Relaxed structures from a DFT study of CH3C adsorbed on Mo(321)

They can include metastable forms and reference structures, such as a clean host or a free molecule. Learned potentials proposed many of the starting structures, and made any amorphous part.

A slab (C2H3Mo66), relaxed in rev-vdW-DF2 with the first 30 atoms held:
71
Lattice="9.9571 0 0 -1.9914 11.1768 0 0 0 25" pbc="T T F"
Mo 0 0 6
Mo 7.966 1.863 6
Mo 5.974 3.726 6
Mo 3.983 5.588 6
Mo 1.991 7.451 6
Mo 0 9.314 6
Mo 2.987 0.532 6.841
Mo 0.996 2.395 6.841
Mo 8.961 4.258 6.841
Mo 6.97 6.121 6.841
Mo 4.978 7.983 6.841
Mo 2.987 9.846 6.841
Mo 5.974 1.065 7.683
Mo 3.983 2.927 7.683
Mo 1.991 4.79 7.683
Mo 0 6.653 7.683
Mo 7.966 8.516 7.683
Mo 5.974 10.379 7.683
Mo 8.961 1.597 8.525
Mo 6.97 3.46 8.525
Mo 4.978 5.322 8.525
Mo 2.987 7.185 8.525
Mo 0.996 9.048 8.525
Mo -0.996 10.911 8.525
Mo 3.983 0.266 9.366
Mo 1.991 2.129 9.366
Mo 0 3.992 9.366
Mo 7.966 5.854 9.366
Mo 5.974 7.717 9.366
Mo 3.983 9.58 9.366
Mo 6.991 0.795 10.216
Mo 5.002 2.648 10.216
Mo 3.01 4.51 10.209
Mo 1.009 6.383 10.226
Mo -0.983 8.243 10.194
Mo 6.988 10.1 10.221
Mo 0.033 1.307 11.067
Mo 8.008 3.168 11.073
Mo 6.018 5.026 11.064
Mo 4.034 6.904 11.065
Mo 2.026 8.744 11.08
Mo 0.035 10.617 11.069
Mo 3.024 1.842 11.907
Mo 1.024 3.695 11.916
Mo -0.951 5.577 11.905
Mo 7.003 7.44 11.906
Mo 5.024 9.313 11.892
Mo 3.022 11.14 11.913
Mo 7.989 0.539 12.784
Mo 6.001 2.374 12.771
Mo 4.028 4.236 12.778
Mo 2.09 6.053 12.753
Mo -0.009 7.984 12.788
Mo 7.993 9.838 12.777
Mo 0.96 1.075 13.487
Mo 8.93 2.951 13.497
Mo 6.977 4.79 13.483
Mo 4.976 6.676 13.465
Mo 2.9 8.475 13.544
Mo 0.948 10.456 13.501
Mo 3.956 1.577 14.23
Mo 1.949 3.423 14.234
Mo 7.837 7.185 14.224
Mo 5.909 9.029 14.223
Mo 3.941 10.864 14.221
Mo 0.121 5.398 14.277
C 1.303 7.275 14.405
C 1.082 7.102 15.886
H 0.277 6.304 16.155
H 0.651 8.005 16.349
H 1.985 6.791 16.434

A slab (C2H3Mo66), relaxed in rev-vdW-DF2 with the first 30 atoms held:
71
Lattice="9.9571 0 0 -1.9914 11.1768 0 0 0 25" pbc="T T F"
Mo 0 0 6
Mo 7.966 1.863 6
Mo 5.974 3.726 6
Mo 3.983 5.588 6
Mo 1.991 7.451 6
Mo 0 9.314 6
Mo 2.987 0.532 6.841
Mo 0.996 2.395 6.841
Mo 8.961 4.258 6.841
Mo 6.97 6.121 6.841
Mo 4.978 7.983 6.841
Mo 2.987 9.846 6.841
Mo 5.974 1.065 7.683
Mo 3.983 2.927 7.683
Mo 1.991 4.79 7.683
Mo 0 6.653 7.683
Mo 7.966 8.516 7.683
Mo 5.974 10.379 7.683
Mo 8.961 1.597 8.525
Mo 6.97 3.46 8.525
Mo 4.978 5.322 8.525
Mo 2.987 7.185 8.525
Mo 0.996 9.048 8.525
Mo -0.996 10.911 8.525
Mo 3.983 0.266 9.366
Mo 1.991 2.129 9.366
Mo 0 3.992 9.366
Mo 7.966 5.854 9.366
Mo 5.974 7.717 9.366
Mo 3.983 9.58 9.366
Mo 6.99 0.787 10.213
Mo 5 2.649 10.215
Mo 3.012 4.513 10.207
Mo 1.011 6.387 10.223
Mo -0.98 8.246 10.198
Mo 6.987 10.098 10.222
Mo 0.034 1.303 11.064
Mo 8.004 3.166 11.075
Mo 6.019 5.025 11.064
Mo 4.029 6.909 11.07
Mo 2.032 8.743 11.075
Mo 0.035 10.621 11.07
Mo 3.023 1.85 11.9
Mo 1.023 3.686 11.908
Mo -0.948 5.577 11.915
Mo 7.011 7.433 11.91
Mo 5.012 9.302 11.913
Mo 3.024 11.138 11.917
Mo 2.087 6.044 12.746
Mo 7.985 0.548 12.786
Mo 5.991 2.378 12.767
Mo 4.032 4.243 12.776
Mo 0.009 7.996 12.803
Mo 7.988 9.83 12.78
Mo 0.954 1.08 13.492
Mo 8.911 2.92 13.498
Mo 6.973 4.788 13.493
Mo 4.997 6.673 13.467
Mo 0.946 10.477 13.476
Mo 2.904 8.46 13.584
Mo 3.962 1.59 14.23
Mo 1.948 3.414 14.22
Mo 0.072 5.382 14.22
Mo 7.868 7.179 14.238
Mo 5.928 9.028 14.227
Mo 3.955 10.91 14.223
C 1.281 7.22 14.402
H 2.631 8.516 15.649
C 1.788 7.713 15.732
H 2.251 6.92 16.341
H 1.018 8.248 16.31

A slab (C2H3Mo66), relaxed in rev-vdW-DF2 with the first 30 atoms held:
71
Lattice="9.9571 0 0 -1.9914 11.1768 0 0 0 25" pbc="T T F"
Mo 0 0 6
Mo 7.966 1.863 6
Mo 5.974 3.726 6
Mo 3.983 5.588 6
Mo 1.991 7.451 6
Mo 0 9.314 6
Mo 2.987 0.532 6.841
Mo 0.996 2.395 6.841
Mo 8.961 4.258 6.841
Mo 6.97 6.121 6.841
Mo 4.978 7.983 6.841
Mo 2.987 9.846 6.841
Mo 5.974 1.065 7.683
Mo 3.983 2.927 7.683
Mo 1.991 4.79 7.683
Mo 0 6.653 7.683
Mo 7.966 8.516 7.683
Mo 5.974 10.379 7.683
Mo 8.961 1.597 8.525
Mo 6.97 3.46 8.525
Mo 4.978 5.322 8.525
Mo 2.987 7.185 8.525
Mo 0.996 9.048 8.525
Mo -0.996 10.911 8.525
Mo 3.983 0.266 9.366
Mo 1.991 2.129 9.366
Mo 0 3.992 9.366
Mo 7.966 5.854 9.366
Mo 5.974 7.717 9.366
Mo 3.983 9.58 9.366
Mo 6.985 0.78 10.201
Mo 4.996 2.654 10.206
Mo 3.007 4.51 10.226
Mo 1.019 6.377 10.222
Mo -0.97 8.239 10.22
Mo 6.986 10.1 10.212
Mo 0.022 1.305 11.034
Mo 7.998 3.167 11.067
Mo 6.009 5.041 11.069
Mo 4.016 6.889 11.073
Mo 2.022 8.765 11.087
Mo 0.033 10.624 11.089
Mo 3.032 1.841 11.894
Mo 1.025 3.687 11.916
Mo -0.947 5.566 11.912
Mo 7.008 7.42 11.902
Mo 5.012 9.282 11.907
Mo 3.025 11.159 11.906
Mo 6.077 2.403 12.725
Mo 8 0.513 12.754
Mo 4.005 4.231 12.789
Mo 2.015 6.089 12.79
Mo 0.024 7.982 12.785
Mo 7.983 9.822 12.751
Mo 0.906 1.052 13.524
Mo 8.95 2.961 13.48
Mo 6.939 4.83 13.493
Mo 4.937 6.662 13.493
Mo 2.955 8.543 13.48
Mo 0.953 10.447 13.568
Mo 4.037 1.566 14.227
Mo 0.005 5.29 14.237
Mo 7.943 7.148 14.22
Mo 5.961 9.011 14.204
Mo 3.955 10.927 14.22
Mo 1.954 3.37 14.252
C 2.241 1.068 15.136
C 1.786 0.686 16.533
H 0.703 0.474 16.576
H 0.319 10.96 16.888
H 1.992 1.494 17.256
